Relaxed crystal structures

Ag2O (Pn-3m), no spin, relaxed in r2SCAN:
{"group": "Pn-3m", "origin": 2, "cell": {"a": 4.757}, "sites": [["Ag", "4b", 0, 0, 0], ["O", "2a", 0.25, 0.25, 0.25]]}

La2ZnO4 (Pnma), relaxed in r2SCANh:
{"group": "Pnma", "cell": {"a": 11.369, "b": 3.829, "c": 11.047}, "sites": [["La", "4c", 0.0973, 0.25, 0.1938], ["La", "4c", 0.1128, 0.25, 0.5933], ["Zn", "4c", 0.1895, 0.25, 0.8838], ["O", "4c", 0.0179, 0.25, 0.3933], ["O", "4c", 0.0339, 0.25, 0.8266], ["O", "4c", 0.2531, 0.25, 0.0368], ["O", "4c", 0.2796, 0.25, 0.7405]]}
